Relaxed surfaces of Cd2Hg2GeS6 (Cc)

Miller indices refer to the conventional cell with roughly a = 12.3 Å, b = 7.1 Å, c = 12.4 Å, beta = 110.2°. A slab's termination, or an adsorbate's site, needn't be the most stable one. Unless it was free, the lattice is the bulk crystal's, which may come from another functional.

A (100) slab (8 Cd, 4 Ge, 8 Hg and 24 S atoms), relaxed in r2SCAN+rVV10 with the first 18 atoms held:
44
Lattice="7.1073 0 0 0 12.423 0 0 0 23.991" pbc="T T F"
Ge 1.927 4.185 10.072
Ge 5.181 10.397 10.072
S 0.169 5.436 10.581
S 6.938 11.647 10.581
Cd 5.769 3.365 10.856
Cd 1.338 9.577 10.856
S 1.538 2.209 10.985
S 3.716 5.081 10.965
S 5.569 8.421 10.985
S 3.391 11.292 10.965
Hg 0.894 6.025 13.007
Hg 6.214 12.237 13.007
S 5.308 2.165 13.055
S 1.8 8.377 13.055
Cd 2.79 2.212 13.301
Cd 4.318 8.423 13.301
S 5.399 6.124 13.711
S 1.708 12.335 13.711
S 1.855 0.2 7.082
S 5.252 6.411 7.082
Hg 4.759 4.151 7.652
Hg 2.348 10.363 7.652
S 1.908 4.17 7.845
S 5.199 10.382 7.845
Cd 6.665 0.073 8.037
Cd 0.442 6.285 8.037
S 5.153 2.031 8.71
S 1.954 8.243 8.71
Hg 2.916 0.834 9.348
Hg 4.191 7.045 9.348
S 1.442 4.063 14.415
S 5.666 10.275 14.415
Hg 6.312 3.039 15.431
Hg 0.795 9.25 15.431
Ge 1.56 0.224 15.921
Ge 5.547 6.436 15.921
Cd 2.545 5.678 16.03
Cd 4.562 11.89 16.03
S 3.213 1.609 16.289
S 3.894 7.82 16.289
S 6.712 0.874 16.714
S 0.395 7.086 16.714
S 4.898 4.53 16.847
S 2.209 10.742 16.847

A (11-1) slab (8 Cd, 4 Ge, 8 Hg and 24 S atoms), relaxed in r2SCAN+rVV10 with the first 19 atoms held:
44
Lattice="7.1373 0 0 -0.0856 12.3562 0 0 0 24.2234" pbc="T T F"
S 6.164 4.72 9.637
S 2.587 2.195 10.136
S 6.155 8.945 10.368
Cd 1.446 4.477 10.491
Hg 5.099 2.654 10.619
S 6.286 0.463 10.995
S 2.652 6.654 11.032
Hg 5.237 6.628 11.067
Cd 4.535 10.904 11.21
S 4.406 3.647 13.03
S 1.021 3.685 13.013
S 2.95 0.388 13.067
Hg 0.474 1.156 13.104
S 0.726 9.864 13.142
Cd 1.613 7.448 13.199
S 4.175 9.479 13.325
S 6.239 6.702 13.458
Ge 6.275 4.513 13.765
Ge 2.514 10.776 14.011
S 1.118 1.319 6.968
S 4.298 7.893 7.206
S 4.734 1.981 7.312
S 6.391 10.749 7.283
S 0.53 7.328 7.597
S 2.269 4.656 7.67
Ge 2.67 2.506 7.869
Cd 4.525 5.532 7.913
Hg 4.304 12.008 7.934
Ge 6.112 8.739 8.135
Hg 2.277 8.525 8.774
Cd 0.578 12.287 8.954
S 2.689 10.861 9.512
Cd 4.212 1.893 14.815
Hg 5.946 10.352 14.923
S 6.318 0.492 15.267
S 2.688 6.701 15.495
Hg 1.714 4.399 15.939
Cd 5.238 6.856 15.871
S 6.247 4.439 16.034
S 2.546 10.79 16.251
Cd 1.381 0.63 16.366
Hg 1.204 8.369 16.446
S 2.882 2.479 16.885
S 6.085 8.901 17.041

A (001) slab (4 Cd, 2 Ge, 4 Hg and 12 S atoms), relaxed in r2SCAN+rVV10 with the first 10 atoms held:
22
Lattice="7.1073 0 0 3.5537 6.1897 0 0 0 24.1769" pbc="T T F"
S 5.466 6.165 9.739
S 5.569 2.161 10.36
Hg 4.087 0.156 11.073
S 8.907 4.092 11.109
Cd 4.318 4.339 11.15
S 7.277 0.762 13.027
Hg 8.001 3.242 13.303
S 3.716 1.001 13.492
S 5.399 3.937 13.451
Ge 5.48 6.045 14.028
S 5.179 0.368 7.01
S 7.012 2.983 7.207
S 3.487 3.644 7.917
Hg 6.919 5.319 7.911
Ge 5.116 2.236 8.116
Cd 1.583 2.418 9.02
Cd 5.831 0.304 15.05
S 8.767 4.066 15.615
Cd 3.188 2.155 16.023
S 5.253 6.172 16.267
Hg 6.351 3.85 16.441
S 5.366 1.746 17.097

A (201) slab (12 Cd, 6 Ge, 12 Hg and 36 S atoms), relaxed in r2SCAN+rVV10 with the first 27 atoms held:
66
Lattice="7.1073 0 0 3.5537 15.66 0 0 0 28.5914" pbc="T T F"
Cd 4.892 14.365 11.624
S 5.308 4.174 11.804
Cd 2.79 4.309 12.016
S 9.123 13.339 12.173
S 1.642 6.578 12.437
Hg 6.214 1.973 12.633
Ge 5.48 9.068 12.899
S 3.723 10.418 12.907
S 1.708 2.326 13.25
S 7.27 10.231 13.395
Hg 6.574 5.703 13.46
Cd 2.215 8.597 13.931
S 5.353 14.067 14.111
Cd 7.871 14.202 14.323
S 5.092 7.572 14.48
S 5.466 0.811 14.744
Hg 4.447 11.866 14.94
Ge 1.627 3.301 15.206
S 3.384 4.651 15.214
S 8.953 12.219 15.557
S 6.945 4.464 15.702
Hg 4.087 15.596 15.768
Cd 4.892 2.83 16.238
S 8.861 8.3 16.419
Cd 6.343 8.435 16.63
S 2.015 1.805 16.787
S 5.195 10.703 17.051
S 1.81 0.075 7.052
S 5.262 2.569 7.619
Cd 6.615 0.523 7.937
S 7.298 6.283 8.313
S 3.861 6.137 8.441
Hg 5.757 13.867 8.434
S 8.809 13.978 8.493
Hg 3.268 1.543 8.601
Ge 2.006 5.245 8.719
Cd 5.712 4.418 9.27
S 8.806 9.986 9.289
S 1.636 3.407 9.779
Cd 3.988 10.209 10.169
S 5.512 12.284 10.205
Hg 8.11 7.93 10.434
Ge 8.71 14.777 10.523
S 6.93 0.496 10.643
S 5.406 8.194 10.873
S 3.381 0.324 10.98
Hg 7.838 11.363 11.13
Hg 2.575 6.058 17.268
S 7.578 14.718 17.356
Ge 9.238 13.199 17.555
S 5.167 6.578 17.908
S 4.02 14.233 17.999
Cd 6.189 12.67 18.127
Hg 2.907 9.868 18.185
S 5.498 2.273 18.634
Cd 0.892 2.564 19.096
S 8.536 11.845 19.122
Hg 3.358 0.283 19.34
S 2.068 4.862 19.36
Hg 5.034 4.195 19.943
Ge 5.119 7.559 19.913
S 6.801 8.952 19.895
Cd 8.328 7.036 20.109
S 3.259 8.667 20.382
S 2.115 1.397 20.921
S 5.466 5.984 21.444

A (10-1) slab (12 Cd, 6 Ge, 12 Hg and 36 S atoms), relaxed in r2SCAN+rVV10 with the first 30 atoms held:
66
Lattice="7.1073 0 0 0 14.2268 0 0 0 29.6173" pbc="T T F"
S 5.466 7.072 11.625
S 5.195 14.185 11.625
Hg 4.447 2.281 12.269
Hg 6.214 9.395 12.269
S 1.845 1.762 12.755
S 1.708 8.876 12.755
S 2.015 5.314 13.064
S 1.538 12.427 13.064
Cd 4.892 6.084 13.935
Cd 5.769 13.198 13.935
Ge 1.927 0.084 14.155
S 5.353 3.595 14.22
Ge 1.627 7.197 14.155
S 5.308 10.709 14.22
Cd 0.764 3.421 14.399
Cd 2.79 10.534 14.399
S 6.945 6.983 15.401
S 3.716 14.096 15.401
S 0.169 0.387 15.47
S 3.384 7.501 15.47
Hg 4.087 2.337 16.09
Hg 6.574 9.45 16.09
S 1.912 3.534 16.704
S 1.642 10.648 16.704
Hg 2.66 5.857 17.348
Hg 0.894 12.97 17.348
S 5.262 5.338 17.834
S 5.399 12.451 17.834
S 5.569 1.776 18.143
S 5.092 8.889 18.143
S 5.246 12.443 7.439
S 5.52 5.407 7.658
S 5.665 8.836 7.866
S 4.679 1.852 7.974
Hg 3.099 13.262 8.023
Ge 5.165 10.669 8.887
Ge 5.411 3.731 8.964
S 1.862 6.891 8.992
Cd 6.091 0.13 9.155
Cd 4.345 6.992 9.26
Cd 0.832 9.044 9.294
S 1.486 0.049 9.377
Cd 2.331 2.437 9.394
S 3.177 10.635 9.844
S 0.067 3.316 10.268
S 6.796 11.086 10.352
S 3.837 4.088 10.543
Hg 0.601 5.85 10.875
Hg 3.259 12.686 11.262
Cd 1.47 2.677 19.048
Cd 2.069 9.781 19.052
S 2.009 0.135 19.151
Ge 5.558 10.778 19.231
Ge 5.329 3.643 19.293
S 1.734 7.243 19.276
Cd 6.344 6.895 19.533
Cd 4.513 14.158 19.666
S 0.168 10.635 20.544
S 3.503 3.411 20.57
S 7.067 3.97 20.567
S 3.737 11.015 20.63
Hg 3.212 5.865 20.731
Hg 0.322 14.033 20.807
Hg 4.482 8.986 21.579
S 5.248 6.823 21.915
S 5.433 14.06 21.942

A (101) slab (12 Cd, 6 Ge, 12 Hg and 36 S atoms), relaxed in r2SCAN+rVV10 with the first 22 atoms held:
66
Lattice="7.1073 0 0 0 20.3165 0 0 0 23.6714" pbc="T T F"
S 3.384 6.35 10.747
S 0.169 16.508 10.747
Ge 1.627 5.033 11.045
Ge 1.927 15.191 11.045
S 1.8 0.019 11.091
S 1.754 10.177 11.091
S 5.466 2.503 11.161
S 5.195 12.661 11.161
Cd 4.318 0.198 11.266
S 6.945 6.278 11.264
Cd 6.343 10.356 11.266
S 3.716 16.437 11.264
Cd 4.892 4.809 12.157
Cd 5.769 14.968 12.157
Hg 0.534 1.884 12.356
Hg 2.66 8.222 12.397
Hg 3.02 12.042 12.356
Hg 0.894 18.38 12.397
S 2.015 3.935 12.925
S 5.262 8.705 12.918
S 1.538 14.094 12.925
S 5.399 18.864 12.918
S 6.913 1.265 7.216
S 3.748 11.423 7.216
S 3.24 1.157 7.396
S 5.391 5.127 7.404
S 1.701 7.605 7.441
S 0.314 11.315 7.396
S 5.27 15.286 7.404
S 1.853 17.764 7.441
Ge 5.098 0.366 7.87
Ge 5.563 10.524 7.87
Cd 3.103 5.685 8.129
Cd 0.451 15.843 8.129
Cd 2.167 9.807 8.534
Cd 1.386 19.966 8.534
Hg 6.788 6.847 8.621
Hg 3.873 17.005 8.621
Hg 6.212 3.391 8.901
Hg 4.449 13.549 8.901
S 1.76 3.699 9.306
S 5.189 8.98 9.328
S 1.794 13.857 9.306
S 5.472 19.138 9.328
S 3.952 1.196 14.337
S 6.709 11.354 14.337
S 5.45 4.891 14.629
S 1.888 7.464 14.611
S 5.211 15.049 14.629
S 1.665 17.622 14.611
Ge 5.01 9.901 14.759
Ge 5.651 20.059 14.759
S 0.24 1.176 14.904
Cd 0.774 5.154 14.91
S 3.314 11.334 14.904
Cd 2.78 15.313 14.91
Cd 1.351 9.764 15.017
Cd 2.203 19.923 15.017
Hg 3.606 3.154 15.689
Hg 7.055 13.312 15.689
Hg 4.092 6.708 15.99
Hg 6.569 16.867 15.99
S 5.371 8.756 16.579
S 5.29 18.915 16.579
S 2.468 4.862 16.865
S 1.086 15.02 16.865
